Relaxed structures from a DFT study of the etch step (*Si)2(*SiH)Si(NH2) + HF(g) + HF(g) → (*Si)2SiF(NH2) + *SiH2 + HF(g) (HF breaking the Si-Si dimer bond, with a second HF as the proton's relay) on Si(100)-(2×1), with one NH2 and one H on each dimer, and every NH2 on the same side of the row

They can include metastable forms, forms that only their symmetry keeps from distorting, and reference structures, such as a clean host or a free molecule. Many lattices were held, and may come from another functional. Learned potentials proposed many of the starting structures, and made any amorphous part.

A slab (2 F, 30 H, 4 N and 56 Si atoms), relaxed in r2SCAN+rVV10 with the first 32 atoms held:
92
Lattice="10.8715 0 0 0 10.8715 0 0 0 27.5" pbc="T T F"
H 0.806 0.806 6.005
H 6.239 0.804 6
H 1.912 1.912 6.005
H 7.35 1.914 6
H 3.524 3.524 6.005
H 8.957 3.522 6
H 4.63 4.63 6.005
H 10.068 4.632 6
H 0.804 6.239 6
H 6.242 6.242 6.005
H 7.348 7.348 6.005
H 1.914 7.35 6
H 3.522 8.957 6
H 8.959 8.959 6.005
H 4.632 10.068 6
H 10.066 10.066 6.005
Si 0 0 6.928
Si 5.436 0 6.928
Si 2.718 2.718 6.928
Si 8.154 2.718 6.928
Si 0 5.436 6.928
Si 5.436 5.436 6.928
Si 2.718 8.154 6.928
Si 8.154 8.154 6.928
Si 4.077 1.359 8.287
Si 9.513 1.359 8.287
Si 1.359 4.077 8.287
Si 6.795 4.077 8.287
Si 4.077 6.795 8.287
Si 9.513 6.795 8.287
Si 1.359 9.513 8.287
Si 6.795 9.513 8.287
Si 8.131 0.022 9.642
Si 5.455 2.698 9.643
Si 10.849 2.741 9.641
Si 8.176 5.414 9.64
Si 2.694 5.459 9.643
Si 0.025 8.128 9.641
Si 5.412 8.178 9.641
Si 2.74 10.851 9.641
Si 1.359 1.36 10.917
Si 4.072 4.078 10.922
Si 6.796 6.798 10.914
Si 9.515 9.509 10.913
Si 6.793 1.36 11.076
Si 9.516 4.08 11.075
Si 1.36 6.794 11.083
Si 4.074 9.512 11.076
Si 2.712 2.718 12.242
Si 5.439 5.439 12.231
Si 8.162 8.148 12.233
Si 0.01 10.86 12.227
Si 8.164 2.712 12.466
Si 0.007 5.427 12.482
Si 2.725 8.151 12.48
Si 5.439 10.864 12.474
Si 9.589 1.274 13.702
Si 4 1.417 13.717
Si 1.42 3.987 13.743
Si 6.738 4.151 13.705
Si 4.167 6.731 13.725
Si 9.456 6.87 13.721
Si 6.877 9.44 13.715
Si 1.287 9.576 13.724
Si 2.205 0.504 14.939
Si 4.906 3.253 14.87
Si 7.658 5.941 14.926
Si 10.356 8.672 14.936
Si 0.473 2.187 14.979
Si 3.18 4.982 14.952
Si 5.969 7.66 14.967
Si 8.639 10.393 14.955
H 2.593 0.129 16.337
H 5.366 2.822 16.252
H 8.017 5.559 16.33
H 10.73 8.296 16.333
N 8.111 0.071 16.51
N 2.677 5.549 16.499
N 10.8 2.425 16.611
N 5.718 8.141 16.623
H 10.005 3.04 16.741
H 5.026 8.851 16.828
H 3.216 6.252 16.983
H 8.794 0.575 17.065
H 2.169 4.96 17.146
H 7.601 10.278 17.08
H 0.621 2.611 17.328
H 5.722 7.434 17.346
H 4.844 3.17 17.524
F 4.574 3.302 18.432
H 2.984 3.307 18.595
F 2.04 3.365 18.626

A slab (2 F, 30 H, 4 N and 56 Si atoms), relaxed in r2SCAN+rVV10 with the first 32 atoms held:
92
Lattice="10.8715 0 0 0 10.8715 0 0 0 27.5" pbc="T T F"
H 0.806 0.806 6.005
H 6.239 0.804 6
H 1.912 1.912 6.005
H 7.35 1.914 6
H 3.524 3.524 6.005
H 8.957 3.522 6
H 4.63 4.63 6.005
H 10.068 4.632 6
H 0.804 6.239 6
H 6.242 6.242 6.005
H 7.348 7.348 6.005
H 1.914 7.35 6
H 3.522 8.957 6
H 8.959 8.959 6.005
H 4.632 10.068 6
H 10.066 10.066 6.005
Si 0 0 6.928
Si 5.436 0 6.928
Si 2.718 2.718 6.928
Si 8.154 2.718 6.928
Si 0 5.436 6.928
Si 5.436 5.436 6.928
Si 2.718 8.154 6.928
Si 8.154 8.154 6.928
Si 4.077 1.359 8.287
Si 9.513 1.359 8.287
Si 1.359 4.077 8.287
Si 6.795 4.077 8.287
Si 4.077 6.795 8.287
Si 9.513 6.795 8.287
Si 1.359 9.513 8.287
Si 6.795 9.513 8.287
Si 8.128 0.025 9.642
Si 5.455 2.697 9.648
Si 10.869 2.733 9.64
Si 8.162 5.421 9.64
Si 2.693 5.46 9.645
Si 0.022 8.13 9.64
Si 5.422 8.156 9.64
Si 2.733 10.866 9.639
Si 4.07 4.078 10.928
Si 9.512 9.512 10.911
Si 1.385 1.382 10.957
Si 9.52 4.079 11.032
Si 6.774 6.769 10.956
Si 4.077 9.511 11.027
Si 6.793 1.361 11.083
Si 1.357 6.794 11.08
Si 0.004 0.001 12.226
Si 8.151 8.15 12.231
Si 2.75 2.75 12.308
Si 5.405 5.399 12.297
Si 8.187 2.738 12.438
Si 2.728 8.183 12.436
Si 5.415 10.841 12.442
Si 10.851 5.42 12.452
Si 9.58 1.283 13.699
Si 4.023 1.385 13.74
Si 1.366 3.996 13.747
Si 6.762 4.122 13.732
Si 4.155 6.798 13.714
Si 9.441 6.861 13.706
Si 6.871 9.452 13.707
Si 1.292 9.586 13.702
Si 7.654 5.942 14.937
Si 10.35 8.677 14.883
Si 8.655 10.377 14.942
Si 2.206 0.49 14.951
Si 0.462 2.169 14.996
Si 5.674 2.477 15.008
Si 2.705 5.473 14.975
Si 5.974 7.682 14.974
H 6.719 1.429 15.15
F 3.679 4.572 15.966
N 1.725 6.435 15.973
H 2.569 0.079 16.342
H 8.039 5.584 16.34
H 0.804 6.169 16.285
H 1.98 7.356 16.297
H 10.656 8.373 16.315
H 5.308 2.854 16.395
N 10.786 2.394 16.625
N 5.718 8.202 16.616
N 8.243 10.805 16.568
H 9.927 2.91 16.772
H 5.186 9.051 16.763
H 8.962 0.403 17.107
H 3.112 3.509 17.095
H 7.772 10.1 17.122
H 0.614 2.649 17.313
H 5.457 7.509 17.306
F 2.677 2.899 17.663

A slab (2 F, 30 H, 4 N and 56 Si atoms), relaxed in r2SCAN+rVV10 with the first 32 atoms held:
92
Lattice="10.8715 0 0 0 10.8715 0 0 0 27.5" pbc="T T F"
H 0.806 0.806 6.005
H 6.239 0.804 6
H 1.912 1.912 6.005
H 7.35 1.914 6
H 3.524 3.524 6.005
H 8.957 3.522 6
H 4.63 4.63 6.005
H 10.068 4.632 6
H 0.804 6.239 6
H 6.242 6.242 6.005
H 7.348 7.348 6.005
H 1.914 7.35 6
H 3.522 8.957 6
H 8.959 8.959 6.005
H 4.632 10.068 6
H 10.066 10.066 6.005
Si 0 0 6.928
Si 5.436 0 6.928
Si 2.718 2.718 6.928
Si 8.154 2.718 6.928
Si 0 5.436 6.928
Si 5.436 5.436 6.928
Si 2.718 8.154 6.928
Si 8.154 8.154 6.928
Si 4.077 1.359 8.287
Si 9.513 1.359 8.287
Si 1.359 4.077 8.287
Si 6.795 4.077 8.287
Si 4.077 6.795 8.287
Si 9.513 6.795 8.287
Si 1.359 9.513 8.287
Si 6.795 9.513 8.287
Si 8.129 0.026 9.642
Si 5.457 2.698 9.648
Si 10.869 2.732 9.64
Si 8.159 5.421 9.639
Si 2.694 5.46 9.645
Si 0.024 8.131 9.64
Si 5.421 8.155 9.64
Si 2.734 10.863 9.64
Si 4.077 4.085 10.928
Si 9.514 9.515 10.91
Si 1.386 1.38 10.955
Si 9.515 4.078 11.027
Si 6.773 6.77 10.958
Si 4.076 9.505 11.032
Si 6.794 1.362 11.083
Si 1.36 6.798 11.079
Si 0.006 0.003 12.23
Si 8.154 8.151 12.225
Si 2.756 2.75 12.297
Si 5.407 5.404 12.309
Si 8.186 2.74 12.442
Si 10.843 5.427 12.436
Si 5.417 10.839 12.437
Si 2.735 8.174 12.451
Si 9.576 1.282 13.708
Si 4.031 1.39 13.731
Si 1.358 4 13.714
Si 6.769 4.129 13.742
Si 4.159 6.788 13.747
Si 9.439 6.861 13.701
Si 6.871 9.447 13.699
Si 1.293 9.583 13.705
Si 2.212 0.497 14.936
Si 10.348 8.676 14.882
Si 8.649 10.371 14.942
Si 0.474 2.181 14.974
Si 5.676 2.479 15.008
Si 2.682 5.451 14.975
Si 7.664 5.947 14.952
Si 5.987 7.691 14.996
H 6.723 1.433 15.154
F 3.58 4.481 15.974
N 1.716 6.433 15.967
H 2.57 0.112 16.339
H 8.078 5.586 16.342
H 0.795 6.179 16.291
H 1.983 7.353 16.28
H 10.652 8.37 16.315
H 5.294 2.846 16.393
N 10.828 2.439 16.615
N 5.76 8.239 16.624
N 8.22 10.782 16.568
H 9.978 2.97 16.763
H 5.237 9.094 16.77
H 8.926 0.379 17.124
H 4.672 5.04 17.076
H 7.746 10.066 17.105
H 0.649 2.703 17.305
H 5.509 7.537 17.312
F 5.297 5.471 17.632

A slab (2 F, 30 H, 4 N and 56 Si atoms), relaxed in r2SCAN+rVV10 with the first 32 atoms held:
92
Lattice="10.8715 0 0 0 10.8715 0 0 0 27.5" pbc="T T F"
H 0.806 0.806 6.005
H 6.239 0.804 6
H 1.912 1.912 6.005
H 7.35 1.914 6
H 3.524 3.524 6.005
H 8.957 3.522 6
H 4.63 4.63 6.005
H 10.068 4.632 6
H 0.804 6.239 6
H 6.242 6.242 6.005
H 7.348 7.348 6.005
H 1.914 7.35 6
H 3.522 8.957 6
H 8.959 8.959 6.005
H 4.632 10.068 6
H 10.066 10.066 6.005
Si 0 0 6.928
Si 5.436 0 6.928
Si 2.718 2.718 6.928
Si 8.154 2.718 6.928
Si 0 5.436 6.928
Si 5.436 5.436 6.928
Si 2.718 8.154 6.928
Si 8.154 8.154 6.928
Si 4.077 1.359 8.287
Si 9.513 1.359 8.287
Si 1.359 4.077 8.287
Si 6.795 4.077 8.287
Si 4.077 6.795 8.287
Si 9.513 6.795 8.287
Si 1.359 9.513 8.287
Si 6.795 9.513 8.287
Si 8.131 0.023 9.644
Si 5.46 2.693 9.643
Si 10.847 2.741 9.642
Si 8.177 5.413 9.639
Si 2.695 5.458 9.641
Si 0.02 8.133 9.643
Si 5.413 8.178 9.642
Si 2.74 10.85 9.639
Si 1.356 1.356 10.912
Si 4.078 4.076 10.914
Si 6.799 6.798 10.912
Si 9.51 9.514 10.922
Si 6.797 1.357 11.084
Si 9.505 4.074 11.078
Si 1.359 6.795 11.075
Si 4.08 9.52 11.076
Si 2.724 2.706 12.224
Si 5.45 5.429 12.223
Si 8.155 8.15 12.239
Si 0.005 10.869 12.238
Si 8.156 2.713 12.488
Si 10.869 5.431 12.467
Si 2.724 8.156 12.464
Si 5.442 10.868 12.486
Si 9.592 1.28 13.732
Si 4.01 1.438 13.726
Si 1.41 3.974 13.7
Si 6.717 4.146 13.729
Si 4.18 6.743 13.693
Si 9.445 6.861 13.719
Si 6.871 9.432 13.736
Si 1.293 9.577 13.718
Si 3.208 4.949 14.848
Si 2.225 0.496 14.933
Si 7.657 5.93 14.939
Si 10.362 8.663 14.924
Si 0.506 2.186 14.986
Si 4.92 3.236 14.955
Si 5.963 7.644 14.99
Si 8.641 10.385 14.97
H 2.601 0.119 16.332
H 8.04 5.554 16.335
H 10.752 8.274 16.318
H 5.275 2.868 16.352
N 8.118 0.044 16.528
N 2.622 5.476 16.488
H 1.655 5.792 16.466
N 0.059 2.47 16.64
N 5.675 8.073 16.643
H 10.16 3.096 16.836
H 3.187 6.24 16.858
H 5.061 8.846 16.864
H 8.777 0.571 17.089
H 7.601 10.259 17.099
H 0.799 2.601 17.321
H 5.588 7.328 17.326
H 2.811 4.518 17.384
F 5.15 5.25 17.986
F 3.172 3.787 18.126
H 4.471 4.585 18.159

A slab (2 F, 30 H, 4 N and 56 Si atoms), relaxed in r2SCAN+rVV10 with the first 32 atoms held:
92
Lattice="10.8715 0 0 0 10.8715 0 0 0 27.5" pbc="T T F"
H 0.806 0.806 6.005
H 6.239 0.804 6
H 1.912 1.912 6.005
H 7.35 1.914 6
H 3.524 3.524 6.005
H 8.957 3.522 6
H 4.63 4.63 6.005
H 10.068 4.632 6
H 0.804 6.239 6
H 6.242 6.242 6.005
H 7.348 7.348 6.005
H 1.914 7.35 6
H 3.522 8.957 6
H 8.959 8.959 6.005
H 4.632 10.068 6
H 10.066 10.066 6.005
Si 0 0 6.928
Si 5.436 0 6.928
Si 2.718 2.718 6.928
Si 8.154 2.718 6.928
Si 0 5.436 6.928
Si 5.436 5.436 6.928
Si 2.718 8.154 6.928
Si 8.154 8.154 6.928
Si 4.077 1.359 8.287
Si 9.513 1.359 8.287
Si 1.359 4.077 8.287
Si 6.795 4.077 8.287
Si 4.077 6.795 8.287
Si 9.513 6.795 8.287
Si 1.359 9.513 8.287
Si 6.795 9.513 8.287
Si 8.131 0.022 9.642
Si 5.46 2.694 9.643
Si 10.847 2.742 9.643
Si 8.176 5.414 9.64
Si 2.694 5.457 9.64
Si 0.02 8.133 9.644
Si 5.412 8.179 9.642
Si 2.741 10.849 9.639
Si 1.357 1.356 10.912
Si 4.075 4.076 10.914
Si 6.799 6.799 10.913
Si 9.509 9.514 10.921
Si 6.798 1.356 11.081
Si 9.508 4.078 11.081
Si 1.357 6.791 11.075
Si 4.077 9.518 11.079
Si 2.726 2.703 12.227
Si 5.446 5.431 12.222
Si 8.154 8.152 12.24
Si 0.004 10.87 12.235
Si 8.157 2.714 12.482
Si -0.001 5.434 12.478
Si 2.717 8.15 12.465
Si 5.446 10.867 12.483
Si 9.601 1.292 13.731
Si 4.012 1.429 13.725
Si 1.418 3.974 13.705
Si 6.718 4.148 13.72
Si 4.181 6.744 13.699
Si 9.441 6.866 13.728
Si 6.879 9.441 13.736
Si 1.293 9.582 13.715
Si 2.224 0.496 14.929
Si 4.923 3.232 14.946
Si 3.212 4.949 14.859
Si 7.653 5.928 14.938
Si 10.367 8.666 14.937
Si 0.509 2.203 14.992
Si 5.969 7.651 14.982
Si 8.67 10.389 14.975
H 2.601 0.1 16.32
H 5.317 2.867 16.336
H 8.02 5.554 16.337
H 10.752 8.285 16.333
N 2.68 5.541 16.5
H 2.491 6.54 16.498
N 8.362 0.037 16.609
N 0.045 2.657 16.598
N 5.684 8.082 16.637
H 7.727 0.821 16.713
H 1.83 5.073 16.812
H 5.114 8.888 16.856
H 10.165 2.106 16.998
H 0.811 2.709 17.265
H 5.545 7.348 17.321
H 8.094 10.187 17.268
H 3.571 5.233 17.414
F 2.871 2.836 17.743
H 3.503 3.52 18.023
F 4.265 4.791 18.162

A slab (2 F, 30 H, 4 N and 56 Si atoms), relaxed in r2SCAN+rVV10 with the first 32 atoms held:
92
Lattice="10.8715 0 0 0 10.8715 0 0 0 27.5" pbc="T T F"
H 0.806 0.806 6.005
H 6.239 0.804 6
H 1.912 1.912 6.005
H 7.35 1.914 6
H 3.524 3.524 6.005
H 8.957 3.522 6
H 4.63 4.63 6.005
H 10.068 4.632 6
H 0.804 6.239 6
H 6.242 6.242 6.005
H 7.348 7.348 6.005
H 1.914 7.35 6
H 3.522 8.957 6
H 8.959 8.959 6.005
H 4.632 10.068 6
H 10.066 10.066 6.005
Si 0 0 6.928
Si 5.436 0 6.928
Si 2.718 2.718 6.928
Si 8.154 2.718 6.928
Si 0 5.436 6.928
Si 5.436 5.436 6.928
Si 2.718 8.154 6.928
Si 8.154 8.154 6.928
Si 4.077 1.359 8.287
Si 9.513 1.359 8.287
Si 1.359 4.077 8.287
Si 6.795 4.077 8.287
Si 4.077 6.795 8.287
Si 9.513 6.795 8.287
Si 1.359 9.513 8.287
Si 6.795 9.513 8.287
Si 8.129 0.022 9.642
Si 5.457 2.691 9.643
Si 10.852 2.741 9.642
Si 8.181 5.414 9.64
Si 2.693 5.456 9.641
Si 0.017 8.131 9.643
Si 5.412 8.181 9.639
Si 2.741 10.853 9.642
Si 1.359 1.36 10.921
Si 4.067 4.067 10.917
Si 6.803 6.805 10.906
Si 9.505 9.511 10.921
Si 6.793 1.354 11.081
Si 9.518 4.078 11.078
Si 1.353 6.79 11.075
Si 4.08 9.52 11.077
Si 5.453 5.426 12.199
Si 8.144 8.159 12.249
Si 0.002 10.864 12.228
Si 2.719 2.707 12.254
Si 8.167 2.709 12.465
Si 0.004 5.432 12.49
Si 2.709 8.158 12.456
Si 5.444 10.862 12.491
Si 9.593 1.279 13.712
Si 4.006 1.412 13.739
Si 6.737 4.148 13.691
Si 4.165 6.731 13.662
Si 9.437 6.87 13.728
Si 1.296 9.592 13.716
Si 1.408 3.975 13.753
Si 6.863 9.433 13.763
Si 3.27 4.915 14.843
Si 4.965 3.214 14.912
Si 7.647 5.927 14.932
Si 10.371 8.669 14.93
Si 2.208 0.502 14.954
Si 0.47 2.195 15.006
Si 5.919 7.609 14.963
Si 8.669 10.384 14.978
H 2.576 0.082 16.337
H 5.339 2.926 16.325
H 8.001 5.55 16.335
H 10.747 8.292 16.332
N 8.386 0.005 16.625
N 10.773 2.632 16.572
N 2.923 5.338 16.594
N 5.354 7.805 16.614
H 2.065 5.875 16.711
H 7.57 0.572 16.823
H 4.731 8.589 16.78
H 10.056 2.026 16.955
H 3.685 5.9 16.983
H 2.793 4.277 17.163
H 0.636 2.807 17.255
H 6.073 7.822 17.328
H 8.5 10.186 17.354
F 2.6 3.147 17.569
H 3.599 2.055 17.852
F 4.234 1.346 17.995

A slab (2 F, 30 H, 4 N and 56 Si atoms), relaxed in r2SCAN+rVV10 with the first 32 atoms held:
92
Lattice="10.8715 0 0 0 10.8715 0 0 0 27.5" pbc="T T F"
H 0.806 0.806 6.005
H 6.239 0.804 6
H 1.912 1.912 6.005
H 7.35 1.914 6
H 3.524 3.524 6.005
H 8.957 3.522 6
H 4.63 4.63 6.005
H 10.068 4.632 6
H 0.804 6.239 6
H 6.242 6.242 6.005
H 7.348 7.348 6.005
H 1.914 7.35 6
H 3.522 8.957 6
H 8.959 8.959 6.005
H 4.632 10.068 6
H 10.066 10.066 6.005
Si 0 0 6.928
Si 5.436 0 6.928
Si 2.718 2.718 6.928
Si 8.154 2.718 6.928
Si 0 5.436 6.928
Si 5.436 5.436 6.928
Si 2.718 8.154 6.928
Si 8.154 8.154 6.928
Si 4.077 1.359 8.287
Si 9.513 1.359 8.287
Si 1.359 4.077 8.287
Si 6.795 4.077 8.287
Si 4.077 6.795 8.287
Si 9.513 6.795 8.287
Si 1.359 9.513 8.287
Si 6.795 9.513 8.287
Si 8.131 0.023 9.643
Si 5.46 2.694 9.643
Si 10.847 2.742 9.641
Si 8.175 5.414 9.639
Si 2.695 5.458 9.641
Si 0.021 8.133 9.643
Si 5.413 8.179 9.642
Si 2.74 10.849 9.639
Si 1.356 1.355 10.911
Si 4.076 4.076 10.915
Si 6.798 6.798 10.914
Si 9.511 9.513 10.921
Si 6.797 1.358 11.084
Si 9.506 4.075 11.077
Si 1.359 6.794 11.076
Si 4.079 9.519 11.077
Si 2.723 2.703 12.225
Si 5.447 5.43 12.225
Si 8.157 8.148 12.238
Si 0.004 10.869 12.236
Si 8.157 2.713 12.485
Si 10.87 5.429 12.468
Si 2.723 8.154 12.467
Si 5.441 10.869 12.485
Si 9.594 1.283 13.731
Si 4.008 1.435 13.728
Si 1.412 3.974 13.698
Si 6.716 4.145 13.725
Si 4.18 6.743 13.703
Si 9.448 6.862 13.721
Si 6.874 9.435 13.731
Si 1.292 9.58 13.717
Si 2.224 0.495 14.938
Si 3.21 4.943 14.853
Si 7.656 5.929 14.933
Si 10.362 8.667 14.923
Si 0.508 2.187 14.99
Si 4.921 3.231 14.953
Si 5.969 7.65 14.986
Si 8.642 10.388 14.968
H 2.599 0.11 16.333
H 5.291 2.875 16.349
H 8.03 5.552 16.333
H 10.75 8.283 16.319
N 8.118 0.044 16.526
N 2.692 5.516 16.499
H 2.379 6.484 16.489
N 0.07 2.468 16.643
N 5.688 8.098 16.64
H 5.064 8.87 16.838
H 10.177 3.095 16.86
H 1.927 4.951 16.867
H 8.776 0.572 17.088
H 7.602 10.257 17.097
H 0.813 2.546 17.329
H 5.559 7.359 17.322
H 3.652 5.311 17.4
F 2.901 2.968 17.975
F 4.372 4.939 18.142
H 3.568 3.642 18.157

A slab (1 F, 29 H, 4 N and 56 Si atoms), relaxed in r2SCAN+rVV10 with the first 32 atoms held:
90
Lattice="10.8715 0 0 0 10.8715 0 0 0 27.5" pbc="T T F"
H 0.806 0.806 6.005
H 6.239 0.804 6
H 1.912 1.912 6.005
H 7.35 1.914 6
H 3.524 3.524 6.005
H 8.957 3.522 6
H 4.63 4.63 6.005
H 10.068 4.632 6
H 0.804 6.239 6
H 6.242 6.242 6.005
H 7.348 7.348 6.005
H 1.914 7.35 6
H 3.522 8.957 6
H 8.959 8.959 6.005
H 4.632 10.068 6
H 10.066 10.066 6.005
Si 0 0 6.928
Si 5.436 0 6.928
Si 2.718 2.718 6.928
Si 8.154 2.718 6.928
Si 0 5.436 6.928
Si 5.436 5.436 6.928
Si 2.718 8.154 6.928
Si 8.154 8.154 6.928
Si 4.077 1.359 8.287
Si 9.513 1.359 8.287
Si 1.359 4.077 8.287
Si 6.795 4.077 8.287
Si 4.077 6.795 8.287
Si 9.513 6.795 8.287
Si 1.359 9.513 8.287
Si 6.795 9.513 8.287
Si 8.129 0.025 9.642
Si 5.457 2.697 9.647
Si 10.869 2.732 9.64
Si 8.161 5.42 9.639
Si 2.693 5.46 9.645
Si 0.023 8.131 9.64
Si 5.422 8.156 9.64
Si 2.733 10.864 9.64
Si 4.074 4.08 10.925
Si 9.512 9.513 10.911
Si 1.385 1.381 10.957
Si 9.517 4.078 11.03
Si 6.772 6.768 10.957
Si 4.076 9.508 11.031
Si 6.794 1.362 11.082
Si 1.358 6.797 11.079
Si 0.004 0.002 12.23
Si 8.152 8.149 12.227
Si 2.753 2.751 12.3
Si 5.402 5.402 12.302
Si 8.185 2.739 12.44
Si 10.849 5.423 12.443
Si 2.732 8.176 12.445
Si 5.417 10.841 12.438
Si 9.575 1.284 13.707
Si 4.031 1.392 13.733
Si 1.371 4.007 13.728
Si 6.761 4.123 13.735
Si 4.146 6.782 13.733
Si 9.442 6.861 13.703
Si 6.871 9.449 13.703
Si 1.292 9.582 13.703
Si 2.211 0.496 14.934
Si 7.657 5.944 14.935
Si 10.349 8.676 14.884
Si 8.651 10.372 14.943
Si 0.476 2.183 14.969
Si 5.668 2.485 15.017
Si 2.712 5.438 15.008
Si 5.972 7.68 14.969
H 6.717 1.437 15.145
F 3.631 4.51 15.972
N 1.719 6.431 15.969
H 2.566 0.11 16.337
H 8.044 5.589 16.339
H 0.795 6.175 16.28
H 1.974 7.356 16.277
H 10.654 8.371 16.317
H 5.297 2.855 16.402
N 10.83 2.432 16.615
N 5.725 8.206 16.614
N 8.225 10.782 16.572
H 9.979 2.963 16.756
H 5.188 9.055 16.75
H 8.938 0.367 17.129
H 7.745 10.068 17.107
H 0.655 2.721 17.29
H 5.441 7.513 17.295
